Relaxed structures: Im-3m Na(110) on P4/mbm YB4(100)

9 cells of Na(110) on 4 of YB4(100), with [1-13] along [010]; the film is strained by +3.5% and −1.1% in the plane and −1.5% along its normal. The learned potential PET-MAD placed the film on the substrate, for up to three pairs of terminations. DFT then relaxed up to 6 Å on each side of the interface, with the rest of the substrate held and the rest of the film rigid, and the same atoms of each slab alone.

The interface (B128Na36Y32), relaxed in r2SCAN+rVV10:
196
Lattice="0 7.0959 0 -16.0534 0 0 0 0 38.4" pbc="T T F"
Y -12.045 1.333 7.202
Y -8.032 1.333 7.202
Y -4.018 1.333 7.202
Y -0.005 1.333 7.202
B -14.05 3.116 7.18
B -10.037 3.116 7.18
B -6.024 3.116 7.18
B -2.01 3.116 7.18
B -14.048 4.752 8.01
B -10.035 4.752 8.01
B -6.022 4.752 8.01
B -2.008 4.752 8.01
B -14.046 6.424 7.976
B -10.033 6.424 7.976
B -6.019 6.424 7.976
B -2.006 6.424 7.976
B -15.24 3.529 8.358
B -12.858 3.53 8.359
B -11.226 3.529 8.358
B -8.845 3.53 8.359
B -7.213 3.529 8.358
B -4.832 3.53 8.359
B -3.2 3.529 8.358
B -0.819 3.53 8.359
B -14.05 2.279 8.751
B -10.037 2.279 8.751
B -6.023 2.279 8.751
B -2.01 2.279 8.751
B -14.051 0.596 9.037
B -10.038 0.596 9.037
B -6.025 0.596 9.037
B -2.011 0.596 9.037
B -14.049 3.784 9.648
B -10.036 3.784 9.648
B -6.022 3.784 9.648
B -2.009 3.784 9.648
Y -12.041 5.738 9.659
Y -8.028 5.738 9.659
Y -4.015 5.738 9.659
Y -0.002 5.738 9.659
B -14.046 0.262 10.73
B -10.033 0.262 10.73
B -6.02 0.262 10.73
B -2.006 0.262 10.73
Y -12.041 2.272 10.656
Y -8.028 2.272 10.656
Y -4.014 2.272 10.656
Y -0.001 2.272 10.656
B -14.047 4.177 11.323
B -10.033 4.177 11.323
B -6.02 4.177 11.323
B -2.007 4.177 11.323
B -14.047 5.851 11.694
B -10.034 5.851 11.694
B -6.021 5.851 11.694
B -2.007 5.851 11.694
B -15.242 0.001 11.955
B -12.85 0 11.956
B -11.229 0.001 11.955
B -8.837 0 11.956
B -7.216 0.001 11.955
B -4.824 0 11.956
B -3.202 0.001 11.955
B -0.81 0 11.956
B -14.047 1.249 12.228
B -10.033 1.249 12.228
B -6.02 1.249 12.228
B -2.007 1.249 12.228
B -14.047 2.929 12.574
B -10.033 2.929 12.574
B -6.02 2.929 12.574
B -2.007 2.929 12.574
Y -12.04 4.841 13.248
Y -8.027 4.841 13.248
Y -4.013 4.841 13.248
Y 0 4.841 13.248
B -14.047 6.823 13.204
B -10.033 6.823 13.204
B -6.02 6.823 13.204
B -2.007 6.823 13.204
Y -12.04 1.293 14.21
Y -8.027 1.293 14.21
Y -4.013 1.293 14.21
Y 0 1.293 14.21
B -14.047 3.275 14.254
B -10.033 3.275 14.254
B -6.02 3.275 14.254
B -2.007 3.275 14.254
B -14.047 6.477 14.884
B -10.033 6.477 14.884
B -6.02 6.477 14.884
B -2.007 6.477 14.884
B -14.046 4.792 15.221
B -10.033 4.791 15.22
B -6.02 4.791 15.221
B -2.006 4.792 15.226
B -15.239 3.543 15.503
B -12.853 3.542 15.502
B -11.226 3.542 15.501
B -8.84 3.542 15.501
B -7.213 3.542 15.502
B -4.827 3.543 15.502
B -3.199 3.543 15.505
B -0.813 3.543 15.505
B -14.045 2.299 15.773
B -10.033 2.298 15.771
B -6.02 2.298 15.772
B -2.006 2.299 15.777
B -14.044 0.619 16.125
B -10.033 0.618 16.126
B -6.021 0.618 16.124
B -2.005 0.619 16.127
B -14.045 3.822 16.737
B -10.033 3.821 16.736
B -6.02 3.82 16.737
B -2.005 3.82 16.748
Y -12.039 5.798 16.786
Y -8.027 5.797 16.784
Y -4.01 5.8 16.787
Y 0.001 5.8 16.789
B -10.032 0.246 17.817
B -6.021 0.247 17.813
B -14.041 0.25 17.816
B -2.004 0.263 17.823
Y -16.048 2.224 17.787
Y -12.034 2.214 17.783
Y -8.03 2.211 17.78
Y -4.014 2.221 17.786
B -10.031 4.149 18.417
B -14.041 4.157 18.418
B -6.02 4.152 18.418
B -2.003 4.161 18.436
B -14.042 5.842 18.756
B -10.032 5.835 18.755
B -6.02 5.836 18.752
B -2.003 5.851 18.767
B -0.815 0 19.099
B -15.227 7.087 19.092
B -12.852 7.079 19.093
B -11.216 7.077 19.095
B -8.846 7.075 19.092
B -7.21 7.073 19.09
B -4.835 7.081 19.089
B -3.193 7.094 19.097
B -14.029 1.235 19.386
B -10.03 1.229 19.398
B -6.032 1.228 19.384
B -2.004 1.245 19.413
B -14.034 2.915 19.588
B -10.03 2.907 19.588
B -6.026 2.907 19.583
B -2.004 2.928 19.641
Y -16.044 4.845 20.224
Y -12.03 4.821 20.213
Y -8.033 4.814 20.209
Y -4.012 4.84 20.219
B -14.037 6.723 20.313
B -10.03 6.715 20.316
B -6.025 6.715 20.31
B -2.004 6.746 20.319
Na -4.184 1.433 21.262
Na -15.864 1.468 21.269
Na -8.033 1.457 21.326
Na -12.017 1.477 21.355
Na -2.045 3.263 22.852
Na -5.993 5.755 22.945
Na -14.037 5.828 22.961
Na -9.999 5.862 22.963
Na -1.958 6.571 23.029
Na -5.641 2.168 24.783
Na -9.113 2.813 24.949
Na -15.015 1.128 25.254
Na -12.519 3.689 25.263
Na -0.203 4.707 25.593
Na -11.532 0.042 25.655
Na -3.958 5.292 25.66
Na -2.369 1.504 25.798
Na -7.818 6.248 25.75
Na -4.948 0.322 28.483
Na -8.516 1.111 28.483
Na -12.083 1.899 28.483
Na -15.65 2.688 28.483
Na -3.164 3.476 28.483
Na -6.732 4.264 28.483
Na -10.299 5.053 28.483
Na -13.867 5.841 28.483
Na -1.381 6.63 28.483
Na -14.758 0.721 31.394
Na -2.272 1.509 31.394
Na -5.84 2.297 31.394
Na -9.407 3.086 31.394
Na -12.975 3.874 31.394
Na -0.489 4.663 31.394
Na -4.056 5.451 31.394
Na -7.623 6.24 31.394
Na -11.191 7.028 31.394

The strained slab of Im-3m Na(110) alone (Na36), relaxed in r2SCAN+rVV10:
36
Lattice="0 7.0959 0 -16.0534 0 0 0 0 22.4" pbc="T T F"
Na -4.878 0.226 6.857
Na -8.449 1.022 6.862
Na -12.007 1.812 6.868
Na -15.579 2.595 6.867
Na -3.096 3.383 6.859
Na -6.662 4.167 6.896
Na -10.222 4.959 6.863
Na -13.792 5.748 6.87
Na -1.305 6.534 6.872
Na -14.683 0.63 9.72
Na -2.212 1.413 9.722
Na -5.781 2.188 9.725
Na -9.334 3 9.72
Na -12.895 3.79 9.725
Na -0.419 4.566 9.726
Na -3.995 5.347 9.721
Na -7.547 6.151 9.723
Na -11.104 6.938 9.717
Na -4.884 0.229 12.632
Na -8.452 1.017 12.632
Na -12.019 1.806 12.632
Na -15.586 2.594 12.632
Na -3.1 3.383 12.632
Na -6.668 4.171 12.632
Na -10.235 4.96 12.632
Na -13.803 5.748 12.632
Na -1.317 6.536 12.632
Na -14.694 0.627 15.543
Na -2.208 1.416 15.543
Na -5.776 2.204 15.543
Na -9.343 2.993 15.543
Na -12.911 3.781 15.543
Na -0.425 4.569 15.543
Na -3.992 5.358 15.543
Na -7.559 6.146 15.543
Na -11.127 6.935 15.543
